Relaxed structures from a DFT study of these cases:
- Cu in place of one Sc atom 0.2 Å below the Al/Sc-terminated Al3Sc(111) surface
- Cu in place of one Sc atom 2.6 Å below the Al/Sc-terminated Al3Sc(111) surface
- Cu in place of one Sc atom 4.9 Å below the Al/Sc-terminated Al3Sc(111) surface

They can include metastable forms, forms that only their symmetry keeps from distorting, and reference structures, such as a clean host or a free molecule. Many lattices were held, and may come from another functional. Learned potentials proposed many of the starting structures, and made any amorphous part.

A slab (54 Al, 1 Cu and 17 Sc atoms), relaxed in rev-vdW-DF2 with the first 24 atoms held:
72
Lattice="10.0212 0 0 -5.0106 8.6786 0 0 0 25.3" pbc="T T F"
Sc 3.34 0 5.5
Al 8.351 0 5.5
Al 0.835 1.446 5.5
Al 5.846 1.446 5.5
Sc -1.67 2.893 5.5
Al 3.34 2.893 5.5
Al 0.835 4.339 5.5
Al 5.846 4.339 5.5
Al -1.67 5.786 5.5
Sc 3.34 5.786 5.5
Al -4.176 7.232 5.5
Al 0.835 7.232 5.5
Al 1.67 0 7.862
Sc 6.681 0 7.862
Al -0.835 1.446 7.862
Al 4.176 1.446 7.862
Sc 1.67 2.893 7.862
Al 6.681 2.893 7.862
Al -0.835 4.339 7.862
Al 4.175 4.339 7.862
Sc -3.34 5.786 7.862
Al 1.67 5.786 7.862
Al -0.835 7.232 7.862
Al 4.175 7.232 7.862
Sc 0.003 0 10.243
Al 5.02 0 10.241
Al 7.519 1.448 10.235
Al 2.504 1.454 10.241
Al 0.007 2.894 10.236
Al -2.505 4.34 10.24
Al 2.508 4.344 10.236
Sc 0.001 5.787 10.244
Al 5.01 5.786 10.239
Al -2.505 7.232 10.236
Al 2.504 7.237 10.24
Sc 5.011 2.894 10.251
Sc 3.342 0 12.614
Al 8.35 -0.001 12.601
Al 0.836 1.435 12.608
Al 5.848 1.444 12.608
Sc -1.666 2.892 12.621
Al 3.344 2.892 12.616
Al 0.84 4.345 12.604
Al 5.841 4.329 12.629
Al -1.667 5.781 12.603
Sc 3.345 5.779 12.636
Al 0.83 7.229 12.612
Al 5.839 7.227 12.604
Sc 1.636 2.897 14.933
Sc -3.324 5.826 14.921
Sc 1.683 8.659 14.941
Al 1.71 0.016 15.017
Al 4.167 1.448 15.037
Al 9.161 1.468 15.018
Al 6.698 2.903 15.022
Al -0.864 4.329 15.016
Al 1.698 5.782 15.023
Al 4.17 7.208 15.02
Al -0.844 7.273 15.016
Al 4.189 4.313 15.145
Cu 5.295 2.517 17.101
Sc 0.006 0.024 17.297
Sc -0.026 5.793 17.303
Al 2.56 1.46 17.392
Al 7.472 4.305 17.416
Al 2.495 4.402 17.427
Al 4.969 5.822 17.411
Al -0.041 8.652 17.445
Al 7.577 1.453 17.503
Al -0.016 2.914 17.494
Al 2.507 7.238 17.516
Al -2.511 7.262 17.524

A slab (54 Al, 1 Cu and 17 Sc atoms), relaxed in rev-vdW-DF2 with the first 24 atoms held:
72
Lattice="10.0212 0 0 -5.0106 8.6786 0 0 0 25.3" pbc="T T F"
Sc 3.34 0 5.5
Al 8.351 0 5.5
Al 0.835 1.446 5.5
Al 5.846 1.446 5.5
Sc -1.67 2.893 5.5
Al 3.34 2.893 5.5
Al 0.835 4.339 5.5
Al 5.846 4.339 5.5
Al -1.67 5.786 5.5
Sc 3.34 5.786 5.5
Al -4.176 7.232 5.5
Al 0.835 7.232 5.5
Al 1.67 0 7.862
Sc 6.681 0 7.862
Al -0.835 1.446 7.862
Al 4.176 1.446 7.862
Sc 1.67 2.893 7.862
Al 6.681 2.893 7.862
Al -0.835 4.339 7.862
Al 4.175 4.339 7.862
Sc -3.34 5.786 7.862
Al 1.67 5.786 7.862
Al -0.835 7.232 7.862
Al 4.175 7.232 7.862
Sc 0.003 0.004 10.244
Al 5.017 0.003 10.24
Al 7.518 1.45 10.236
Al 2.505 1.453 10.24
Al 0.009 2.895 10.236
Al -2.504 4.343 10.238
Al 2.508 4.342 10.236
Sc 0.002 5.79 10.243
Al 5.014 5.788 10.238
Al -2.505 7.233 10.237
Al 2.503 7.241 10.236
Sc 5.011 2.893 10.253
Sc 3.345 0.008 12.62
Al 8.352 0.005 12.599
Al 0.842 1.441 12.608
Al 5.844 1.453 12.62
Sc -1.666 2.898 12.621
Al 3.348 2.896 12.62
Al 0.84 4.342 12.598
Al 5.844 4.336 12.625
Al -1.671 5.786 12.599
Sc 3.343 5.792 12.621
Al -4.175 7.231 12.599
Al 0.827 7.235 12.608
Sc 1.637 2.891 14.936
Sc -3.317 5.827 14.928
Sc 1.685 8.648 14.936
Al 1.705 0.01 15.016
Al 9.153 1.473 15.019
Al 6.692 2.89 15.039
Al -0.856 4.33 15.013
Al 4.167 4.348 15.038
Al 1.709 5.77 15.018
Al 4.177 7.209 15.013
Al -0.844 7.267 15.016
Al 4.196 1.481 15.131
Cu 5.26 3.328 17.119
Sc 9.994 0.006 17.293
Sc 0.019 5.765 17.293
Al 2.505 1.398 17.379
Al 7.468 1.505 17.428
Al 2.579 4.327 17.43
Al -0.043 8.653 17.379
Al -0.024 2.89 17.491
Al -2.443 4.351 17.48
Al 4.991 5.847 17.481
Al 2.514 7.21 17.492
Al -2.494 7.252 17.538

A slab (54 Al, 1 Cu and 17 Sc atoms), relaxed in rev-vdW-DF2 with the first 24 atoms held:
72
Lattice="10.0212 0 0 -5.0106 8.6786 0 0 0 25.3" pbc="T T F"
Sc 3.34 0 5.5
Al 8.351 0 5.5
Al 0.835 1.446 5.5
Al 5.846 1.446 5.5
Sc -1.67 2.893 5.5
Al 3.34 2.893 5.5
Al 0.835 4.339 5.5
Al 5.846 4.339 5.5
Al -1.67 5.786 5.5
Sc 3.34 5.786 5.5
Al -4.176 7.232 5.5
Al 0.835 7.232 5.5
Al 1.67 0 7.862
Sc 6.681 0 7.862
Al -0.835 1.446 7.862
Al 4.176 1.446 7.862
Sc 1.67 2.893 7.862
Al 6.681 2.893 7.862
Al -0.835 4.339 7.862
Al 4.175 4.339 7.862
Sc -3.34 5.786 7.862
Al 1.67 5.786 7.862
Al -0.835 7.232 7.862
Al 4.175 7.232 7.862
Sc 0 0.002 10.235
Al 7.511 1.447 10.234
Al 2.5 1.45 10.24
Al 0.006 2.896 10.237
Sc 5.009 2.891 10.236
Al 2.508 4.335 10.234
Sc 0.002 5.787 10.234
Al 2.506 7.239 10.236
Al 0.006 8.676 10.24
Al 7.51 4.346 10.251
Al 5.021 5.784 10.252
Al -2.508 7.227 10.251
Sc 3.359 0.032 12.597
Al 0.836 1.426 12.619
Al 5.846 1.465 12.62
Al 3.355 2.901 12.619
Sc 8.365 2.863 12.601
Al 0.817 4.343 12.612
Sc 3.308 5.783 12.6
Al 0.818 7.224 12.618
Al 3.352 8.665 12.613
Al 5.863 4.37 12.665
Al -1.711 5.783 12.654
Al 5.864 7.194 12.656
Sc 1.668 2.886 14.94
Sc 1.665 8.673 14.939
Al 4.141 1.387 15.021
Al 9.158 1.485 15.006
Al 6.691 2.953 14.997
Al -0.907 4.36 14.999
Al 4.224 4.378 14.996
Cu -3.315 5.816 15.016
Al 1.721 5.781 15.007
Al -0.894 7.206 14.994
Al 4.23 7.18 15
Al -3.331 8.615 14.995
Sc 9.999 0.033 17.291
Sc 4.985 2.847 17.298
Sc 0.039 5.782 17.289
Al 7.49 4.367 17.399
Al 5.05 5.778 17.4
Al -2.522 7.204 17.425
Al 2.5 1.42 17.462
Al 7.506 1.463 17.476
Al -0.022 2.906 17.451
Al 2.525 4.343 17.475
Al 2.53 7.214 17.451
Al -0.019 8.66 17.463

A slab (54 Al, 1 Cu and 17 Sc atoms), relaxed in rev-vdW-DF2 with the first 24 atoms held:
72
Lattice="10.0212 0 0 -5.0106 8.6786 0 0 0 25.3" pbc="T T F"
Sc 3.34 0 5.5
Al 8.351 0 5.5
Al 0.835 1.446 5.5
Al 5.846 1.446 5.5
Sc -1.67 2.893 5.5
Al 3.34 2.893 5.5
Al 0.835 4.339 5.5
Al 5.846 4.339 5.5
Al -1.67 5.786 5.5
Sc 3.34 5.786 5.5
Al -4.176 7.232 5.5
Al 0.835 7.232 5.5
Al 1.67 0 7.862
Sc 6.681 0 7.862
Al -0.835 1.446 7.862
Al 4.176 1.446 7.862
Sc 1.67 2.893 7.862
Al 6.681 2.893 7.862
Al -0.835 4.339 7.862
Al 4.175 4.339 7.862
Sc -3.34 5.786 7.862
Al 1.67 5.786 7.862
Al -0.835 7.232 7.862
Al 4.175 7.232 7.862
Sc 0 0.003 10.233
Al 7.51 1.446 10.235
Al 2.5 1.451 10.239
Al 0.005 2.897 10.237
Sc 5.009 2.891 10.237
Al 2.508 4.335 10.235
Sc 0.003 5.787 10.233
Al 2.506 7.238 10.237
Al 0.007 8.676 10.239
Al -2.51 4.347 10.252
Al 5.02 5.785 10.252
Al -2.508 7.228 10.251
Sc 3.359 0.033 12.596
Al 0.835 1.426 12.619
Al 5.845 1.463 12.62
Al 3.355 2.901 12.62
Sc 8.364 2.863 12.602
Al 0.814 4.343 12.613
Sc 3.309 5.782 12.603
Al 0.818 7.222 12.619
Al 3.354 8.662 12.613
Al 5.864 4.371 12.665
Al -1.713 5.786 12.659
Al -4.153 7.196 12.658
Sc 1.665 2.884 14.94
Sc 1.664 8.671 14.94
Al 4.139 1.384 15.023
Al 9.157 1.484 15.008
Al 6.69 2.937 14.999
Al -0.917 4.36 15.003
Al 4.205 4.369 15
Al 1.716 5.78 15.008
Al -0.908 7.199 14.992
Al 4.228 7.175 15.004
Al -3.333 8.6 14.991
Cu 6.6 5.694 15.064
Sc 9.996 0.028 17.291
Sc 4.982 2.845 17.3
Sc 0.035 5.779 17.292
Al -0.027 2.9 17.449
Al 7.488 4.361 17.417
Al 5.039 5.774 17.423
Al -2.527 7.196 17.42
Al 2.525 7.212 17.45
Al 2.495 1.417 17.463
Al 7.506 1.462 17.48
Al 2.522 4.339 17.48
Al -0.021 8.657 17.464

A slab (54 Al, 1 Cu and 17 Sc atoms), relaxed in rev-vdW-DF2 with the first 24 atoms held:
72
Lattice="10.0212 0 0 -5.0106 8.6786 0 0 0 25.3" pbc="T T F"
Sc 3.34 0 5.5
Al 8.351 0 5.5
Al 0.835 1.446 5.5
Al 5.846 1.446 5.5
Sc -1.67 2.893 5.5
Al 3.34 2.893 5.5
Al 0.835 4.339 5.5
Al 5.846 4.339 5.5
Al -1.67 5.786 5.5
Sc 3.34 5.786 5.5
Al -4.176 7.232 5.5
Al 0.835 7.232 5.5
Al 1.67 0 7.862
Sc 6.681 0 7.862
Al -0.835 1.446 7.862
Al 4.176 1.446 7.862
Sc 1.67 2.893 7.862
Al 6.681 2.893 7.862
Al -0.835 4.339 7.862
Al 4.175 4.339 7.862
Sc -3.34 5.786 7.862
Al 1.67 5.786 7.862
Al -0.835 7.232 7.862
Al 4.175 7.232 7.862
Sc 9.988 0.004 10.227
Al 7.495 1.453 10.244
Al 0.006 2.886 10.245
Sc 5.028 2.93 10.221
Al 2.512 4.331 10.245
Al -2.503 4.354 10.244
Sc 0.013 5.763 10.224
Al 5.02 5.802 10.244
Al 2.492 7.235 10.244
Al 4.963 0 10.294
Al 2.534 1.399 10.307
Al -2.48 7.272 10.295
Al 8.347 0.005 12.603
Al 0.849 1.439 12.602
Al 5.772 1.413 12.597
Al 3.333 2.888 12.591
Sc 8.34 2.9 12.611
Al 5.836 4.338 12.602
Al 0.824 4.354 12.596
Sc 3.34 5.798 12.612
Al -1.673 5.864 12.595
Al -4.113 7.281 12.603
Al 0.752 7.282 12.596
Cu 3.174 0.312 13.001
Sc 6.697 0.012 14.942
Sc 1.643 2.932 14.935
Sc 6.648 5.76 14.94
Al -0.88 7.287 14.927
Al 1.652 0.005 15.018
Al -0.859 1.487 15.006
Al 4.164 1.455 15.034
Al 6.689 2.899 14.994
Al -0.87 4.334 14.995
Al 4.145 4.37 14.998
Al 1.68 5.806 14.993
Al 4.155 7.215 15.006
Sc 9.988 0.019 17.301
Sc 4.998 2.923 17.296
Sc -0.02 5.806 17.269
Al 4.968 0.019 17.436
Al 2.49 1.456 17.459
Al 7.508 1.487 17.527
Al -0.038 2.915 17.487
Al -2.505 4.343 17.465
Al 2.494 4.382 17.517
Al 4.968 5.81 17.478
Al 2.49 7.23 17.483
Al -2.518 7.271 17.481

A slab (54 Al, 1 Cu and 17 Sc atoms), relaxed in rev-vdW-DF2 with the first 24 atoms held:
72
Lattice="10.0212 0 0 -5.0106 8.6786 0 0 0 25.3" pbc="T T F"
Sc 3.34 0 5.5
Al 8.351 0 5.5
Al 0.835 1.446 5.5
Al 5.846 1.446 5.5
Sc -1.67 2.893 5.5
Al 3.34 2.893 5.5
Al 0.835 4.339 5.5
Al 5.846 4.339 5.5
Al -1.67 5.786 5.5
Sc 3.34 5.786 5.5
Al -4.176 7.232 5.5
Al 0.835 7.232 5.5
Al 1.67 0 7.862
Sc 6.681 0 7.862
Al -0.835 1.446 7.862
Al 4.176 1.446 7.862
Sc 1.67 2.893 7.862
Al 6.681 2.893 7.862
Al -0.835 4.339 7.862
Al 4.175 4.339 7.862
Sc -3.34 5.786 7.862
Al 1.67 5.786 7.862
Al -0.835 7.232 7.862
Al 4.175 7.232 7.862
Al 7.501 1.447 10.244
Al 0.008 2.874 10.243
Sc 5.025 2.918 10.218
Al -2.505 4.349 10.243
Al 2.514 4.326 10.244
Sc 0.015 5.755 10.225
Al 5.019 5.79 10.243
Al 2.486 7.229 10.243
Sc 4.978 8.676 10.226
Al 4.962 0.002 10.294
Al 2.533 1.405 10.293
Al -2.48 7.276 10.309
Al 0.911 1.389 12.604
Al 5.774 1.397 12.587
Al 3.333 2.809 12.588
Sc 8.349 2.878 12.61
Al 0.827 4.331 12.602
Al 5.83 4.313 12.593
Al -1.669 5.769 12.596
Sc 3.328 5.779 12.61
Al 5.84 7.226 12.596
Al 0.75 7.265 12.604
Al 3.341 8.667 12.601
Cu -1.864 8.318 12.971
Al 4.131 1.366 14.926
Sc 1.646 2.897 14.944
Sc 6.647 5.724 14.924
Sc 1.688 8.659 14.938
Al 9.167 1.445 15.001
Al 6.686 2.86 14.981
Al -0.872 4.287 15.011
Al 4.146 4.328 14.98
Al 1.682 5.769 15.003
Al -0.843 7.202 15.015
Al 4.151 7.174 15.011
Al -3.355 8.654 15.008
Sc 4.99 2.854 17.258
Sc -0.011 5.738 17.301
Sc 4.98 8.644 17.298
Al 2.498 1.386 17.425
Al -0.041 8.639 17.428
Al 7.507 1.436 17.506
Al -0.041 2.856 17.492
Al 2.507 4.327 17.507
Al 7.506 4.287 17.468
Al 4.973 5.75 17.467
Al -2.522 7.2 17.498
Al 2.495 7.182 17.493
